Relaxed structures: amorphous La50Ta26Nb24 oxide

A learned potential made each cell by melting and quenching, and DFT then relaxed it at 0 K.

A cell of the glass, with its volume free (La17Nb8O68Ta9), relaxed in r2SCAN+rVV10:
102
Lattice="11.3583 0 0 0 11.3583 0 0 0 11.3583" pbc="T T T"
O 6.68 3.031 0.051
O 4.209 1.732 0.192
O 5.017 7.615 0.306
La 2.682 7.779 0.286
Nb 8.4 10.729 0.337
Ta 10.744 8.452 0.38
O 6.872 9.788 0.468
O 3.935 10.06 0.818
O 1.814 0.678 0.942
La 2.274 4.125 0.895
O 4.582 4.351 1.214
O 11.089 3.241 1.354
Nb 8.709 6.308 1.444
O 8.511 0.881 1.461
Ta 5.522 2.758 1.457
O 0.76 9.223 1.487
O 1.82 6.139 1.639
O 6.864 6.118 1.617
O 9.53 9.776 1.601
Nb 3.742 0.275 1.741
O 10.576 7.03 1.685
O 5.567 0.796 2.124
La 11.002 0.204 2.242
La 5.903 8.341 2.33
O 3.33 2.267 2.535
O 9.098 4.783 2.654
O 6.678 3.058 2.916
O 8.349 7.685 2.926
Ta 10.726 3.823 3.072
O 3.739 7.723 3.301
La 1.068 7.475 3.352
O 3.33 11.188 3.5
O 1.406 3.53 3.57
O 7.113 10.028 3.64
La 7.46 0.999 3.846
O 10.018 2.306 3.867
O 11.326 5.42 4.028
O 0.966 0.543 4.103
Ta 8.835 9.149 4.133
Nb 2.386 1.794 4.157
La 7.105 5.053 4.17
O 9.526 11.016 4.22
O 4.655 4.889 4.396
O 6.134 7.159 4.534
O 10.646 8.491 4.501
Ta 4.282 6.721 4.863
O 2.303 6.267 5.132
O 3.803 1.7 5.3
Nb 1.356 4.611 5.417
O 1.224 2.576 5.797
O 7.008 3.396 5.823
O 8.373 8.613 5.823
O 6.635 0.518 6.033
La 10.81 0.872 5.957
La 4.406 10.637 6.03
O 4.211 8.253 6.18
O 8.462 5.515 6.31
O 11.331 5.115 6.474
O 9.733 2.848 6.698
La 4.756 3.423 6.67
O 4.911 5.814 6.732
La 10.343 7.403 6.763
O 2.184 10.673 6.9
O 2.445 4.431 7.06
La 6.684 7.408 7.163
Ta 8.242 3.824 7.281
O 1.266 7.9 7.385
O 8.91 0.076 7.586
O 4.739 1.084 7.713
O 10.866 9.859 7.728
Nb 7.003 0.431 7.877
O 6.193 9.981 7.85
La 3.192 6.596 8.123
O 7.185 2.348 8.17
Nb 1.528 9.559 8.19
La 0.315 3.675 8.301
O 8.711 7.499 8.496
O 11.233 1.255 8.646
O 7.413 5.212 8.722
O 10.79 5.921 8.919
O 5.35 7.3 9.032
O 9.413 3.838 9.054
Ta 10.168 11.062 9.108
O 4.584 3.447 9.159
O 2.991 8.918 9.236
O 2.85 0.685 9.549
Ta 4.527 1.627 9.562
Nb 9.072 5.955 9.553
O 5.99 0.436 9.789
O 0.751 10.521 9.784
O 8.467 0.406 9.997
La 5.256 9.389 10.027
O 1.275 2.868 10.362
O 3.15 5.77 10.406
Ta 1.206 0.991 10.524
O 0.549 7.833 10.495
O 9.706 9.684 10.461
La 5.543 5.523 10.663
La 9 2.681 11.074
O 10.704 0.729 11.161
O 8.95 7.367 11.151
O 8.848 4.976 11.337

A cell of the glass, with its volume free (La17Nb8O68Ta9), relaxed in r2SCAN+rVV10:
102
Lattice="11.4125 0 0 0 11.4125 0 0 0 11.4125" pbc="T T T"
Nb 2.725 0.16 0.15
O 7.548 3.236 0.35
O 1.214 10.407 0.267
O 1.622 1.653 0.375
O 9.221 1.31 0.67
Nb 5.787 4.114 0.75
O 1.296 5.459 0.771
Nb 10.873 5.36 0.9
O 10.129 10.007 0.915
La 2.016 7.991 1.113
O 3.891 4.613 1.221
Nb 7.414 1.318 1.255
O 11.146 7.346 1.408
O 3.895 0.292 1.564
O 4.413 7.372 1.629
O 8.424 7.832 1.637
O 5.781 2.374 1.796
O 7.091 10.868 1.759
La 11.215 0.473 1.865
O 6.221 5.443 1.961
La 5.09 9.625 2.007
Ta 10.04 8.712 2.309
O 10.187 4.868 2.565
Ta 4.124 5.848 2.731
O 1.762 1.434 3.148
O 3.024 9.264 3.06
O 0.424 9.414 3.089
O 7.933 1.331 3.177
O 2.395 6.369 3.21
La 4.129 1.666 3.474
La 7.8 6.501 3.51
O 9.206 10.035 3.506
O 4.277 4.056 3.707
Ta 7.434 10.867 3.848
O 9.913 7.515 3.937
O 6.779 8.963 3.947
O 7.293 4.268 4.039
O 5.535 11.223 4.042
O 10.72 1.055 4.113
O 5.332 6.288 4.344
La 9.288 3.027 4.396
La 0.236 5.905 4.5
Nb 1.897 9.358 4.575
O 0.277 3.468 4.679
Ta 0.959 1.737 4.811
Ta 5.673 4.269 5.029
O 5.647 2.402 5.182
O 1.985 11.105 5.231
O 9.521 5.103 5.477
O 0.665 8.179 5.587
O 8.036 11.17 5.609
O 3.222 8.57 5.743
O 2.666 2.4 5.763
O 7.717 7.081 5.871
La 9.484 8.9 5.857
La 5.531 8.207 5.96
O 1.587 5.312 6.436
O 4.379 4.689 6.452
O 0.442 1.143 6.678
O 9.157 2.107 6.723
O 6.997 4.382 6.673
La 6.84 1.468 6.879
Ta 8.455 5.669 7.017
Nb 2.656 3.95 7.142
O 10.01 6.987 7.38
O 7.238 9.295 7.399
Ta 10.217 0.728 7.535
O 10.479 10.271 7.483
La 2.731 0.617 7.585
La 2.014 7.369 7.658
O 4.545 2.196 7.934
O 4.519 7.628 8.122
O 1.863 2.74 8.359
O 9.474 4.697 8.466
O 7.441 6.412 8.537
O 5.676 11.349 8.474
O 8.397 0.25 8.585
La 5.54 4.931 8.604
O 2.784 9.746 8.584
O 3.206 4.939 8.694
O 6.849 2.674 9.014
Nb 7.219 10.163 8.971
O 0.713 5.39 9.132
Ta 10.567 6.28 9.123
O 10.801 1.071 9.26
O 0.092 7.972 9.328
Nb 5.339 1.656 9.685
Ta 4.001 8.78 9.655
O 3.509 0.725 9.937
O 8.571 9.177 9.934
La 9.096 2.783 10.037
O 5.948 9.015 10.102
La 10.742 10.003 10.053
O 2.887 7.439 10.249
O 4.635 3.152 10.623
La 2.071 3.842 10.605
O 6.175 5.365 10.763
O 6.506 0.727 10.931
O 9.689 6.203 10.86
La 7.468 7.283 10.919
O 10.875 3.799 11.26
O 3.696 9.67 11.398

A cell of the glass, with its volume free (La17Nb8O68Ta9), relaxed in r2SCAN+rVV10:
102
Lattice="11.5907 0 0 0 11.5907 0 0 0 11.5907" pbc="T T T"
Nb 9.315 1.259 0.001
Ta 2.092 7.016 0.023
O 11.176 1.644 0.053
O 7.888 5.386 0.137
O 7.246 10.044 0.241
O 0.389 7.983 0.282
O 2.882 10.763 0.311
O 7.577 1.343 0.851
O 2.657 5.593 1.035
Nb 1.113 9.879 1.032
Ta 1.336 1.793 1.122
O 5.984 7.414 1.057
La 8.176 7.791 1.063
La 4.779 9.343 1.231
La 5.252 2.101 1.278
O 9.552 11.445 1.418
O 2.418 8.515 1.542
O 2.939 2.453 1.809
O 5.209 4.459 1.809
Ta 7.584 11.113 1.887
O 1.023 0.16 1.985
O 0.317 3.156 2.027
O 5.723 11.481 2.192
O 11.568 9.48 2.495
O 7.354 9.392 2.733
O 9.422 4.162 3.08
La 7.073 4.539 3.227
La 3.155 4.576 3.227
O 9.507 7.564 3.246
O 6.035 2.455 3.524
La 10.602 11.302 3.637
O 8.189 0.069 3.681
Ta 11.067 3.688 3.698
La 0.314 7.408 3.655
O 4.481 9.482 3.723
O 0.714 5.075 3.872
O 2.942 6.906 4.008
O 11.504 1.856 4.254
O 7.149 6.57 4.392
O 4.969 4.728 4.738
O 3.409 2.56 4.81
La 6.443 10.639 4.827
Nb 8.655 7.427 4.925
Ta 3.504 8.452 4.902
O 1.535 8.834 4.957
Ta 5.258 2.781 5.224
O 10.233 6.407 5.458
O 8.312 9.21 5.534
O 10.852 9.499 5.58
O 7.074 3.591 5.712
O 10.548 3.595 5.746
O 5.474 0.94 5.848
O 9.962 0.473 5.923
O 0.965 0.143 6.043
O 4.756 7.869 6.15
Ta 11.425 1.885 6.308
O 3.1 9.963 6.407
La 3.163 0.895 6.624
Nb 1.033 9.813 6.609
La 5.866 5.604 6.817
Nb 9.434 10.35 6.8
O 8.045 6.753 6.883
O 7.781 11.265 6.997
La 8.119 2.189 7.248
Nb 10.26 5.427 7.214
O 1.376 2.435 7.251
O 4.644 3.25 7.273
O 0.399 5.168 7.493
O 10.447 1.867 7.925
O 1.355 8.482 7.872
O 11.158 10.454 7.909
O 4.014 6.159 8.179
O 10.091 6.945 8.301
O 9.181 4.384 8.387
La 3.853 8.44 8.445
O 8.954 9.382 8.377
O 6.737 3.83 8.523
La 2.466 4.558 8.469
O 6.449 8.561 8.559
O 3.742 1.431 8.749
Nb 8.017 7.542 8.729
O 6.625 1.293 8.795
O 2.177 11.037 8.869
Ta 5.268 2.644 9.22
O 7.013 6.116 9.438
La 0.188 0.691 9.467
La 7.052 10.736 9.523
La 11.182 8.468 9.627
O 4.676 10.254 9.865
O 1.456 6.324 10.005
O 9.269 0.227 10.1
O 4.016 3.885 10.056
Ta 3.426 0.067 10.213
Nb 7.911 4.331 10.17
O 8.91 7.885 10.423
O 9.095 2.989 10.735
O 4.933 1.17 10.794
O 2.012 1.491 10.914
O 6.373 3.407 10.873
O 3.707 7.697 10.893
O 0.258 10.387 11.037
La 5.172 5.643 11.412

A cell of the glass, with its volume free (La17Nb8O68Ta9), relaxed in r2SCAN+rVV10:
102
Lattice="11.4553 0 0 0 11.4553 0 0 0 11.4553" pbc="T T T"
La 7.713 8.247 0
O 9.548 6.117 0.104
O 0.61 1.843 0.284
O 5.815 3.348 0.268
O 5.469 7.209 0.267
Nb 9.8 10.829 0.349
O 2.908 0.751 0.37
O 7.831 10.972 0.419
O 4.894 10.224 0.554
O 9.689 9.067 1.107
La 2.474 3.033 1.229
La 0.02 7.432 1.21
Nb 9.202 4.687 1.296
O 7.422 5.044 1.447
O 0.871 4.924 1.704
O 10.213 0.344 1.783
O 4.693 5.25 1.971
Nb 5.145 7.089 2.117
Ta 5.91 3.571 2.229
O 6.962 1.918 2.318
O 6.869 7.951 2.311
La 2.974 10.618 2.255
O 0.906 9.284 2.44
La 6.774 10.886 2.546
O 9.91 6.065 2.569
O 3.847 8.267 2.581
O 4.318 2.781 2.8
O 10.019 3.602 2.849
O 2.054 1.202 2.994
Ta 0.07 4.99 3.405
O 0.8 6.837 3.646
O 4.818 10.948 3.65
La 11.367 1.118 3.757
O 6.849 4.248 3.789
La 8.006 6.616 4.038
O 8.563 11.452 4.012
O 1.035 3.619 4.263
O 5.47 6.76 4.342
O 9.935 8.205 4.3
Ta 0.68 8.754 4.26
La 8.146 2.425 4.542
O 7.361 9.094 4.647
O 11.088 10.378 4.737
O 2.296 9.597 4.762
La 3.22 2.222 4.948
Ta 9.088 9.862 4.923
O 10.458 5.327 5.096
La 4.775 9.168 5.201
O 3.925 4.387 5.542
O 1.27 1.228 5.749
O 9.987 1.643 5.787
Nb 4.765 5.938 5.925
O 0.355 8.033 6.1
O 6.316 2.087 6.178
O 3.178 7.003 6.164
O 8.565 6.888 6.291
Nb 10.48 6.767 6.39
La 11.404 3.355 6.587
O 8.507 3.789 6.593
O 3.928 0.743 6.736
O 9.01 10.017 6.754
O 6.239 10.562 6.905
O 6.135 5.053 6.99
La 1.834 10.86 7.004
O 5.415 7.551 7.121
O 3.71 9.481 7.267
O 2.127 3.291 7.418
Nb 5.614 0.684 7.521
Ta 6.984 3.451 7.545
O 11.144 5.5 7.582
La 7.444 8.39 7.849
La 9.61 0.554 7.961
Ta 3.279 7.808 8.01
O 9.986 7.661 8.208
O 1.541 8.288 8.334
O 11.42 10.507 8.301
O 7.388 1.512 8.364
O 5.003 2.999 8.38
O 3.754 5.745 8.513
O 10.134 2.864 8.612
Ta 3.362 3.881 8.613
O 0.815 1.491 9.244
Nb 11.057 8.855 9.215
La 9.514 5.35 9.32
O 5.289 0.342 9.414
O 7.42 3.977 9.354
O 2.807 10.786 9.547
O 7.495 6.751 9.663
O 3.981 8.311 9.751
O 6.417 9.439 9.765
O 9.416 9.539 9.929
Nb 4.709 10.044 10.196
O 9.62 0.889 10.406
Ta 10.918 2.613 10.38
O 3.045 3.656 10.407
O 0.008 4.345 10.41
La 5.701 5.377 10.358
O 0.258 7.71 10.481
Ta 1.571 0.338 10.567
La 7.225 1.717 10.759
O 0.317 10.48 11.104
O 9.266 3.282 11.426

A cell of the glass, with its volume free (La17Nb8O68Ta9), relaxed in r2SCAN+rVV10:
102
Lattice="11.3129 0 0 0 11.3129 0 0 0 11.3129" pbc="T T T"
O 5.585 1.96 0.238
O 0.939 0.453 0.315
O 4.491 4.857 0.316
La 3.15 2.871 0.407
La 7.948 3.078 0.603
O 3.586 0.468 0.793
O 9.782 1.588 0.919
O 1.55 6.278 0.876
O 0.549 3.136 1.133
Nb 5.349 11.284 1.134
O 7.487 5.612 1.328
Nb 7.493 7.489 1.478
O 8.314 9.593 1.711
Ta 10.213 9.244 1.829
O 5.511 7.372 1.857
O 9.489 7.301 2.015
La 11.188 5.486 2.234
O 0.752 8.607 2.226
O 6.706 0.632 2.294
O 4.736 9.868 2.335
La 2.272 10.58 2.309
O 9.549 3.777 2.358
Nb 10.86 1.932 2.54
O 10.511 11.011 2.495
O 4.125 3.085 2.552
La 5.4 5.056 2.581
O 6.999 3.122 2.894
O 1.263 1.313 2.972
O 7.079 8.242 3.49
Ta 5.043 8.269 3.587
O 4.159 0.736 3.844
Nb 5.716 1.791 3.769
O 0.503 3.655 3.823
O 9.532 1.822 3.894
O 2.978 8.396 3.885
O 10.262 8.835 4.038
La 8.509 10.887 4.008
Ta 8.498 3.741 4.113
Ta 0.899 8.456 4.227
O 0.648 6.481 4.302
O 4.725 6.533 4.322
La 2.667 2.649 4.351
O 7.285 5.209 4.378
O 1.306 10.317 4.433
O 9.828 5.049 4.776
La 8.675 7.171 4.932
O 6.678 0.724 4.956
O 5.137 3.045 5.059
Ta 0.343 4.668 5.541
O 5.397 8.871 5.459
O 8.11 2.986 5.744
O 2.26 4.6 5.688
O 8.009 9.412 5.918
O 10.217 10.967 6.001
O 1.098 8.385 6.183
La 3.42 7.355 6.372
O 2.748 1.648 6.524
La 4.856 0.452 6.572
O 11.307 3.245 6.696
La 6.325 4.576 6.695
La 1.349 11 6.692
O 7.224 6.851 6.827
O 9.873 7.779 7.048
O 3.357 9.976 6.986
O 0.454 5.862 7.147
Ta 6.482 8.677 7.167
Nb 9.418 9.866 7.238
O 6.248 2.347 7.746
O 4.181 5.303 7.821
La 8.986 2.369 7.943
Ta 0.323 7.594 7.893
La 2.373 3.616 7.962
O 8.297 4.51 7.992
O 5.017 7.862 8.037
O 6.021 10.319 7.959
O 8.635 11.236 8.162
O 11.067 9.583 8.416
O 2.146 7.818 8.471
O 8.001 8.765 8.525
O 1.915 11.067 9.048
O 4.464 0.683 9.107
La 8.505 6.452 9.06
La 3.9 9.607 9.305
Ta 5.662 1.976 9.524
O 4.365 3.406 9.557
O 6.369 5.577 9.619
O 10.594 0.726 9.678
O 11.275 6.988 9.707
O 2.351 5.297 9.792
Nb 4.559 5.568 9.835
O 1.42 2.663 9.894
O 7.574 1.652 9.981
O 9.84 3.466 10.239
Nb 0.656 10.536 10.259
La 8.211 10.383 10.354
Nb 1.857 6.953 10.533
O 3.831 7.274 10.464
Ta 11.134 2.23 10.783
O 1.792 9.075 10.866
O 7.699 7.935 11.035
O 5.921 10.336 10.997
O 10.382 9.556 11.266
